Relaxed structures: Pm-3m SmRh(100) on P63/mmc AlTi4N3(0001)

10 cells of SmRh(100) on 15 of AlTi4N3(0001), with [03-1] along [7-5-20]; the film is strained by −0.2% and −4.0% in the plane and +2.0% along its normal. The learned potential PET-MAD placed the film on the substrate, for up to three pairs of terminations. DFT then relaxed up to 6 Å on each side of the interface, with the rest of the substrate held and the rest of the film rigid, and the same atoms of each slab alone.

The interface (15 Al, 45 N, 40 Rh, 40 Sm and 60 Ti atoms), relaxed in r2SCAN+rVV10:
200
Lattice="-2.9785 10.3178 0 -10.4247 -2.5794 0 0 0 38.4" pbc="T T F"
Al -8.939 -1.724 7.631
Al -10.429 0.855 7.631
Al -7.45 0.855 7.631
Al -4.472 0.855 7.631
Al -1.493 0.855 7.631
Al -11.918 3.435 7.631
Al -8.939 3.435 7.631
Al -5.961 3.435 7.631
Al -2.982 3.435 7.631
Al -10.429 6.014 7.631
Al -7.45 6.014 7.631
Al -4.472 6.014 7.631
Al -8.939 8.594 7.631
Al -5.961 8.594 7.631
Al -2.982 8.594 7.631
Ti -8.94 -0.001 9.853
Ti -5.961 -0.001 9.853
Ti -2.983 -0.001 9.853
Ti -0.004 -0.001 9.853
Ti -10.429 2.578 9.853
Ti -7.45 2.578 9.853
Ti -4.472 2.578 9.853
Ti -1.494 2.578 9.853
Ti -11.918 5.157 9.853
Ti -8.94 5.158 9.853
Ti -5.961 5.157 9.853
Ti -2.983 5.157 9.853
Ti -10.429 7.737 9.853
Ti -7.45 7.737 9.853
Ti -4.472 7.737 9.853
N -10.428 -0.86 11.005
N -7.45 -0.86 11.005
N -4.471 -0.861 11.005
N -8.939 1.719 11.005
N -5.961 1.719 11.005
N -2.982 1.719 11.005
N -10.428 4.298 11.005
N -7.45 4.298 11.005
N -4.471 4.298 11.005
N -1.493 4.298 11.005
N -11.918 6.878 11.005
N -8.939 6.878 11.005
N -5.961 6.878 11.005
N -2.982 6.878 11.005
N -4.471 9.457 11.005
Ti -8.942 -1.721 12.201
Ti -10.431 0.859 12.201
Ti -7.453 0.859 12.201
Ti -4.474 0.859 12.201
Ti -1.496 0.859 12.201
Ti -11.921 3.438 12.201
Ti -8.942 3.438 12.201
Ti -5.964 3.438 12.201
Ti -2.985 3.438 12.201
Ti -10.431 6.018 12.201
Ti -7.453 6.018 12.201
Ti -4.474 6.018 12.201
Ti -8.942 8.597 12.201
Ti -5.964 8.597 12.201
Ti -2.985 8.597 12.201
N -8.944 0.001 13.443
N -5.957 -0.007 13.432
N -2.979 0.003 13.449
N -0.014 0.001 13.447
N -10.435 2.577 13.446
N -7.451 2.575 13.429
N -4.463 2.583 13.443
N -1.493 2.581 13.45
N -11.929 5.155 13.442
N -8.945 5.154 13.431
N -5.956 5.157 13.441
N -10.435 7.738 13.434
N -7.446 7.734 13.437
N -2.981 5.159 13.453
N -4.472 7.738 13.452
Ti -10.435 -0.858 14.712
Ti -7.445 -0.864 14.678
Ti -4.46 -0.871 14.696
Ti -8.935 1.72 14.685
Ti -5.956 1.72 14.685
Ti -2.967 1.729 14.714
Ti -10.441 4.294 14.686
Ti -7.456 4.296 14.689
Ti -4.457 4.309 14.703
Ti -1.497 4.298 14.727
Ti -11.937 6.881 14.69
Ti -8.939 6.874 14.678
Ti -5.952 6.878 14.706
Ti -2.99 6.874 14.723
Ti -4.474 9.462 14.721
N -10.441 6.04 15.829
N -8.95 -1.708 15.901
N -10.423 0.864 15.931
N -7.422 0.862 15.865
N -4.475 0.855 15.897
N -1.478 0.858 15.931
N -11.921 3.425 15.941
N -5.978 3.421 15.883
N -2.969 3.443 15.929
N -8.933 3.451 15.866
N -7.459 5.992 15.893
N -4.47 6.016 15.933
N -8.927 8.578 15.885
N -5.966 8.592 15.93
N -2.985 8.593 15.924
Ti -8.89 0.017 17.03
Ti -5.947 -0.012 17.035
Ti -4.486 2.569 17.032
Ti -5.989 5.132 17.026
Ti -11.905 5.165 17.046
Ti -8.975 5.165 17.032
Ti -10.434 7.748 17
Ti -7.456 7.719 17.049
Ti -2.999 -0.012 17.07
Ti -0.011 -0.002 17.108
Ti -10.386 2.584 17.073
Ti -7.443 2.571 17.06
Ti -2.991 5.135 17.142
Ti -4.483 7.711 17.102
Ti -1.491 2.556 17.152
Rh -9.887 -0.646 19.027
Rh -6.147 1.415 19.001
Rh -7.967 4.161 18.974
Rh -10.497 6.462 18.996
Rh -7.336 9.006 19.042
Rh -1.678 0.105 19.124
Rh -11.557 1.974 19.055
Rh -3.341 2.72 19.084
Rh -5.529 6.181 19.089
Rh -2.818 7.512 19.091
Sm -7.018 -1.109 20.242
Sm -8.794 1.695 20.367
Sm -5.905 3.594 20.63
Sm -10.704 4.357 20.554
Sm -8.013 6.471 20.569
Sm -3.228 5.28 20.725
Sm -12.672 7.323 20.655
Sm -4.099 0.656 20.837
Sm -5.106 8.185 20.788
Sm -1.267 2.448 20.929
Rh -6.549 1.174 22.332
Rh -8.358 4.014 22.336
Rh -9.206 -0.624 22.372
Rh -10.331 6.836 22.352
Rh -2.673 7.593 22.424
Rh -7.6 8.655 22.436
Rh -1.66 0.099 22.537
Rh -11.181 2.23 22.454
Rh -3.674 2.994 22.527
Rh -5.621 5.845 22.455
Sm -6.914 -1.153 24.182
Sm -4.085 0.652 24.182
Sm -8.85 1.684 24.182
Sm -1.255 2.458 24.182
Sm -6.021 3.49 24.182
Sm -10.786 4.522 24.182
Sm -3.191 5.295 24.182
Sm -7.957 6.327 24.182
Sm -12.722 7.359 24.182
Sm -5.127 8.133 24.182
Rh -9.297 -0.637 25.951
Rh -1.702 0.136 25.951
Rh -6.468 1.168 25.951
Rh -11.233 2.2 25.951
Rh -3.638 2.974 25.951
Rh -8.403 4.006 25.951
Rh -5.574 5.811 25.951
Rh -10.339 6.843 25.951
Rh -2.744 7.617 25.951
Rh -7.51 8.649 25.951
Sm -6.914 -1.153 27.612
Sm -4.085 0.653 27.612
Sm -8.85 1.685 27.612
Sm -1.255 2.458 27.612
Sm -6.021 3.49 27.612
Sm -10.786 4.522 27.612
Sm -3.191 5.296 27.612
Sm -7.956 6.328 27.612
Sm -12.722 7.359 27.612
Sm -5.127 8.133 27.612
Rh -9.301 -0.641 29.412
Rh -1.706 0.133 29.412
Rh -6.472 1.165 29.412
Rh -11.237 2.196 29.412
Rh -3.642 2.97 29.412
Rh -8.408 4.002 29.412
Rh -5.578 5.808 29.412
Rh -10.344 6.839 29.412
Rh -2.749 7.613 29.412
Rh -7.514 8.645 29.412
Sm -6.918 -1.157 30.974
Sm -4.089 0.648 30.974
Sm -8.854 1.68 30.974
Sm -1.259 2.454 30.974
Sm -6.025 3.486 30.974
Sm -10.79 4.518 30.974
Sm -3.195 5.291 30.974
Sm -7.961 6.323 30.974
Sm -12.726 7.355 30.974
Sm -5.131 8.129 30.974

The strained slab of Pm-3m SmRh(100) alone (40 Rh and 40 Sm atoms), relaxed in r2SCAN+rVV10:
80
Lattice="-2.9785 10.3178 0 -10.4247 -2.5794 0 0 0 25.6" pbc="T T F"
Rh -9.288 -0.631 6.888
Rh -1.694 0.142 6.888
Rh -6.458 1.174 6.888
Rh -11.224 2.206 6.888
Rh -3.629 2.978 6.888
Rh -8.395 4.013 6.889
Rh -5.567 5.817 6.888
Rh -10.33 6.848 6.889
Rh -2.735 7.623 6.888
Rh -7.501 8.654 6.889
Sm -6.906 -1.147 8.222
Sm -4.076 0.658 8.224
Sm -8.841 1.691 8.222
Sm -1.246 2.464 8.223
Sm -6.012 3.496 8.222
Sm -10.778 4.527 8.223
Sm -3.183 5.301 8.221
Sm -7.948 6.333 8.225
Sm -12.713 7.365 8.222
Sm -5.118 8.139 8.223
Rh -9.288 -0.63 10.052
Rh -1.693 0.143 10.053
Rh -6.459 1.175 10.053
Rh -11.224 2.207 10.053
Rh -3.629 2.981 10.053
Rh -8.395 4.012 10.053
Rh -5.565 5.818 10.053
Rh -10.331 6.85 10.053
Rh -2.736 7.623 10.053
Rh -7.501 8.655 10.053
Sm -6.905 -1.146 11.763
Sm -4.076 0.66 11.763
Sm -8.841 1.692 11.763
Sm -1.246 2.466 11.763
Sm -6.012 3.497 11.763
Sm -10.777 4.529 11.763
Sm -3.182 5.303 11.763
Sm -7.948 6.335 11.763
Sm -12.713 7.367 11.763
Sm -5.118 8.14 11.763
Rh -9.288 -0.63 13.532
Rh -1.693 0.144 13.532
Rh -6.459 1.176 13.532
Rh -11.224 2.208 13.532
Rh -3.629 2.981 13.532
Rh -8.395 4.013 13.532
Rh -5.565 5.819 13.532
Rh -10.331 6.851 13.532
Rh -2.735 7.624 13.532
Rh -7.501 8.656 13.532
Sm -6.905 -1.145 15.193
Sm -4.076 0.66 15.193
Sm -8.841 1.692 15.193
Sm -1.246 2.466 15.193
Sm -6.012 3.498 15.193
Sm -10.777 4.53 15.193
Sm -3.182 5.303 15.193
Sm -7.948 6.335 15.193
Sm -12.713 7.367 15.193
Sm -5.118 8.141 15.193
Rh -9.292 -0.633 16.993
Rh -1.697 0.14 16.993
Rh -6.463 1.172 16.993
Rh -11.228 2.204 16.993
Rh -3.633 2.978 16.993
Rh -8.399 4.01 16.993
Rh -5.569 5.815 16.993
Rh -10.335 6.847 16.993
Rh -2.74 7.621 16.993
Rh -7.505 8.652 16.993
Sm -6.909 -1.15 18.555
Sm -4.08 0.656 18.555
Sm -8.845 1.688 18.555
Sm -1.25 2.462 18.555
Sm -6.016 3.493 18.555
Sm -10.781 4.525 18.555
Sm -3.186 5.299 18.555
Sm -7.952 6.331 18.555
Sm -12.717 7.363 18.555
Sm -5.122 8.136 18.555

The interface (15 Al, 45 N, 40 Rh, 40 Sm and 60 Ti atoms), relaxed in r2SCAN+rVV10:
200
Lattice="-2.9785 10.3178 0 -10.4247 -2.5794 0 0 0 35.84" pbc="T T F"
Ti -8.934 -0.006 6.502
Ti -5.955 -0.006 6.502
Ti -2.977 -0.006 6.502
Ti -10.423 2.573 6.502
Ti -7.444 2.573 6.502
Ti -4.466 2.573 6.502
Ti -1.487 2.573 6.502
Ti -11.912 5.153 6.502
Ti -8.934 5.153 6.502
Ti -5.955 5.153 6.502
Ti -2.977 5.153 6.502
Ti -10.423 7.732 6.502
Ti -7.444 7.732 6.502
Ti -4.466 7.732 6.502
Ti -2.977 10.312 6.502
N -8.934 -1.72 7.636
N -10.423 0.859 7.636
N -7.445 0.859 7.636
N -4.466 0.859 7.636
N -1.488 0.859 7.636
N -11.913 3.439 7.636
N -8.934 3.439 7.636
N -5.956 3.439 7.636
N -2.977 3.439 7.636
N -10.423 6.018 7.636
N -7.445 6.018 7.636
N -4.466 6.018 7.636
N -8.934 8.598 7.636
N -5.956 8.598 7.636
N -2.977 8.598 7.636
Ti -10.424 -0.861 8.867
Ti -7.446 -0.861 8.867
Ti -4.467 -0.861 8.867
Ti -8.935 1.719 8.867
Ti -5.956 1.719 8.867
Ti -2.978 1.719 8.867
Ti -10.424 4.298 8.867
Ti -7.446 4.298 8.867
Ti -4.467 4.298 8.867
Ti -1.489 4.298 8.867
Ti -11.913 6.878 8.867
Ti -8.935 6.878 8.867
Ti -5.956 6.878 8.867
Ti -2.978 6.878 8.867
Ti -4.467 9.457 8.867
N -8.931 -0.001 10.105
N -5.953 -0.001 10.105
N -2.974 -0.001 10.105
N -10.42 2.578 10.105
N -7.442 2.578 10.105
N -4.463 2.578 10.105
N -1.485 2.578 10.105
N -11.91 5.158 10.105
N -8.931 5.158 10.105
N -5.953 5.158 10.105
N -2.974 5.158 10.105
N -13.399 7.737 10.105
N -10.421 7.737 10.105
N -7.442 7.737 10.105
N -4.463 7.737 10.105
Ti -4.465 0.856 11.346
Ti -8.925 3.433 11.345
Ti -10.433 6.025 11.349
Ti -7.432 6.015 11.336
Ti -8.937 -1.73 11.35
Ti -10.432 0.858 11.366
Ti -7.441 0.867 11.35
Ti -1.492 0.873 11.365
Ti -11.916 3.436 11.371
Ti -5.951 3.432 11.358
Ti -2.964 3.444 11.387
Ti -4.452 6.024 11.385
Ti -8.937 8.592 11.351
Ti -5.948 8.592 11.364
Ti -2.992 8.591 11.371
N -7.44 -0.874 12.528
N -4.469 -0.883 12.536
N -8.92 1.718 12.541
N -10.42 4.3 12.538
N -8.952 6.891 12.545
N -10.435 -0.851 12.553
N -5.953 1.709 12.56
N -2.95 1.736 12.583
N -7.429 4.272 12.554
N -4.442 4.305 12.575
N -1.488 4.298 12.612
N -11.918 6.881 12.558
N -5.934 6.892 12.573
N -3 6.873 12.607
N -4.488 9.456 12.577
Ti -8.92 -0.006 13.647
Ti -8.922 5.168 13.634
Ti -5.935 -0.038 13.654
Ti -3.021 0.003 13.674
Ti -0.028 0.005 13.67
Ti -10.379 2.602 13.687
Ti -4.459 2.577 13.681
Ti -11.914 5.156 13.679
Ti -5.941 5.166 13.671
Ti -7.444 7.72 13.676
Ti -7.445 2.535 13.762
Ti -1.447 2.581 13.827
Ti -2.977 5.16 13.789
Ti -10.46 7.764 13.773
Ti -4.474 7.768 13.826
Al -5.947 3.567 15.804
Al -7.4 5.85 15.811
Al -10.461 5.886 15.77
Al -7.378 -0.124 15.931
Al -1.7 0.595 15.912
Al -11.588 3.447 15.946
Al -9.686 -1.305 15.978
Al -4.917 1.101 15.995
Al -9.636 1.273 15.998
Al -8.808 3.624 15.955
Al -8.853 7.999 16.035
Al -2.595 8.898 15.99
Al -3.131 3.336 16.104
Al -6.353 8.858 16.098
Al -4.676 6.045 16.185
Rh -7.333 2.009 17.169
Rh -0.987 2.725 17.185
Rh -11.012 7.792 17.23
Rh -4.365 8.261 17.482
Rh -2.67 5.443 17.625
Rh -5.681 -0.598 17.701
Rh -3.226 0.981 17.745
Rh -9.323 5.232 17.724
Rh -7.004 7.085 17.787
Rh -4.886 3.735 17.926
Sm -8.374 -0.153 19.028
Sm -0.52 0.489 18.962
Sm -10.196 2.601 18.954
Sm -12.067 5.399 18.963
Sm -7.312 4.382 19.208
Sm -2.526 3.308 19.441
Sm -4.569 6.241 19.437
Sm -9.325 7.382 19.442
Sm -5.496 1.553 19.452
Sm -6.378 9.134 19.464
Rh -9.762 4.874 20.944
Rh -10.557 0.281 21.03
Rh -7.917 2.093 21.03
Rh -2.045 5.755 20.984
Rh -11.729 7.806 21.02
Rh -3.928 8.597 21.011
Rh -5.952 -0.699 21.119
Rh -2.948 1.049 21.131
Rh -4.981 3.897 21.129
Rh -6.94 6.733 21.104
Sm -8.24 -0.217 22.81
Sm -0.645 0.557 22.81
Sm -5.411 1.589 22.81
Sm -10.176 2.621 22.81
Sm -2.581 3.394 22.81
Sm -7.347 4.426 22.81
Sm -12.112 5.458 22.81
Sm -4.517 6.232 22.81
Sm -9.283 7.264 22.81
Sm -6.453 9.069 22.81
Rh -5.858 -0.733 24.579
Rh -10.623 0.299 24.579
Rh -3.028 1.073 24.579
Rh -7.794 2.105 24.579
Rh -4.964 3.91 24.579
Rh -9.73 4.942 24.579
Rh -2.135 5.716 24.579
Rh -6.9 6.748 24.579
Rh -11.666 7.78 24.579
Rh -4.071 8.553 24.579
Sm -8.24 -0.216 26.239
Sm -0.645 0.558 26.239
Sm -5.411 1.589 26.239
Sm -10.176 2.621 26.239
Sm -2.581 3.395 26.239
Sm -7.347 4.427 26.239
Sm -12.112 5.459 26.239
Sm -4.517 6.232 26.239
Sm -9.283 7.264 26.239
Sm -6.453 9.07 26.239
Rh -5.862 -0.736 28.04
Rh -10.627 0.295 28.04
Rh -3.032 1.069 28.04
Rh -7.798 2.101 28.04
Rh -4.968 3.907 28.04
Rh -9.734 4.938 28.04
Rh -2.139 5.712 28.04
Rh -6.904 6.744 28.04
Rh -11.67 7.776 28.04
Rh -4.075 8.55 28.04
Sm -8.244 -0.221 29.602
Sm -0.649 0.553 29.602
Sm -5.415 1.585 29.602
Sm -10.18 2.617 29.602
Sm -2.585 3.391 29.602
Sm -7.351 4.422 29.602
Sm -12.116 5.454 29.602
Sm -4.521 6.228 29.602
Sm -9.287 7.26 29.602
Sm -6.457 9.065 29.602
